Relaxed crystal structures

Sr4Ti4O11 (Amm2), relaxed in r2SCAN:
{"group": "Amm2", "cell": {"a": 7.805, "b": 7.845, "c": 7.834}, "sites": [["Sr", "4d", 0, 0.2489, 0], ["Sr", "4e", 0.5, 0.2495, 0.0009], ["Ti", "4c", 0.2419, 0, 0.7494], ["Ti", "4c", 0.2542, 0, 0.251], ["O", "2a", 0, 0, 0.2604], ["O", "2a", 0, 0, 0.7366], ["O", "2b", 0.5, 0, 0.2382], ["O", "4c", 0.2474, 0, 0.9968], ["O", "4c", 0.2694, 0, 0.5033], ["O", "8f", 0.2583, 0.2468, 0.7507]]}

Sr4Ti4O11 (P4/mmm), relaxed in r2SCAN:
{"group": "P4/mmm", "cell": {"a": 7.852, "c": 3.875}, "sites": [["Sr", "4k", 0.2576, 0.2576, 0.5], ["Ti", "1a", 0, 0, 0], ["Ti", "2f", 0, 0.5, 0], ["Ti", "1c", 0.5, 0.5, 0], ["O", "4l", 0.2448, 0, 0], ["O", "4n", 0.2496, 0.5, 0], ["O", "2e", 0, 0.5, 0.5], ["O", "1d", 0.5, 0.5, 0.5]]}

Sr2Ti2O5 (P4/mmm), relaxed in r2SCAN:
{"group": "P4/mmm", "cell": {"a": 5.568, "c": 3.833}, "sites": [["Sr", "2e", 0, 0.5, 0.5], ["Ti", "1a", 0, 0, 0], ["Ti", "1c", 0.5, 0.5, 0], ["O", "4j", 0.2452, 0.2452, 0], ["O", "1d", 0.5, 0.5, 0.5]]}

Sr3Ti3O8 (Pmmm), relaxed in r2SCAN:
{"group": "Pmmm", "cell": {"a": 3.927, "b": 3.867, "c": 11.807}, "sites": [["Sr", "2t", 0.5, 0.5, 0.1767], ["Sr", "1h", 0.5, 0.5, 0.5], ["Ti", "1a", 0, 0, 0], ["Ti", "2q", 0, 0, 0.3352], ["O", "1b", 0.5, 0, 0], ["O", "2q", 0, 0, 0.1623], ["O", "1c", 0, 0, 0.5], ["O", "2s", 0.5, 0, 0.3332], ["O", "2r", 0, 0.5, 0.3311]]}

Sr2TiO3 (Immm), relaxed in r2SCAN:
{"group": "Immm", "cell": {"a": 3.95, "b": 3.636, "c": 12.769}, "sites": [["Sr", "4i", 0, 0, 0.353], ["Ti", "2a", 0, 0, 0], ["O", "4i", 0, 0, 0.1546], ["O", "2b", 0.5, 0, 0]]}

Sr3Ti3O8 (Cmmm), relaxed in r2SCAN:
{"group": "Cmmm", "cell": {"a": 16.689, "b": 5.559, "c": 3.857}, "sites": [["Sr", "4h", 0.1712, 0, 0.5], ["Sr", "2c", 0.5, 0, 0.5], ["Ti", "2a", 0, 0, 0], ["Ti", "4g", 0.3336, 0, 0], ["O", "8p", 0.0813, 0.2444, 0], ["O", "4e", 0.25, 0.25, 0], ["O", "4h", 0.3358, 0, 0.5]]}

Sr3Ti2O6 (Imm2), relaxed in r2SCAN:
{"group": "Imm2", "cell": {"a": 3.93, "b": 3.835, "c": 20.468}, "sites": [["Sr", "2a", 0, 0, 0.494], ["Sr", "2a", 0, 0, 0.6841], ["Sr", "2a", 0, 0, 0.314], ["Ti", "2a", 0, 0, 0.0946], ["Ti", "2a", 0, 0, 0.8995], ["O", "2a", 0, 0, 0.0004], ["O", "2a", 0, 0, 0.1904], ["O", "2a", 0, 0, 0.8044], ["O", "2b", 0, 0.5, 0.5944], ["O", "2b", 0, 0.5, 0.9032], ["O", "2b", 0, 0.5, 0.4018]]}

Sr3Ti3O8 (Pmma), relaxed in r2SCAN:
{"group": "Pmma", "cell": {"a": 5.556, "b": 11.723, "c": 5.554}, "sites": [["Sr", "2e", 0.25, 0, 0.2506], ["Sr", "4k", 0.25, 0.3224, 0.2491], ["Ti", "2f", 0.25, 0.5, 0.7659], ["Ti", "4k", 0.25, 0.1648, 0.7491], ["O", "2b", 0, 0.5, 0], ["O", "2e", 0.25, 0, 0.7777], ["O", "4g", 0, 0.1777, 0], ["O", "4h", 0, 0.1582, 0.5], ["O", "4k", 0.25, 0.3389, 0.712]]}

Sr3Ti3O8 (Pmma), relaxed in r2SCAN:
{"group": "Pmma", "cell": {"a": 7.858, "b": 3.859, "c": 11.801}, "sites": [["Sr", "2b", 0, 0.5, 0], ["Sr", "4j", 0.9935, 0.5, 0.3387], ["Ti", "2e", 0.25, 0, 0.1674], ["Ti", "2e", 0.25, 0, 0.8324], ["Ti", "2e", 0.25, 0, 0.4988], ["O", "2e", 0.25, 0, 0.0042], ["O", "2e", 0.25, 0, 0.3291], ["O", "2e", 0.25, 0, 0.667], ["O", "4i", 0.0046, 0, 0.1663], ["O", "2c", 0, 0, 0.5], ["O", "2f", 0.25, 0.5, 0.836], ["O", "2f", 0.25, 0.5, 0.4972]]}
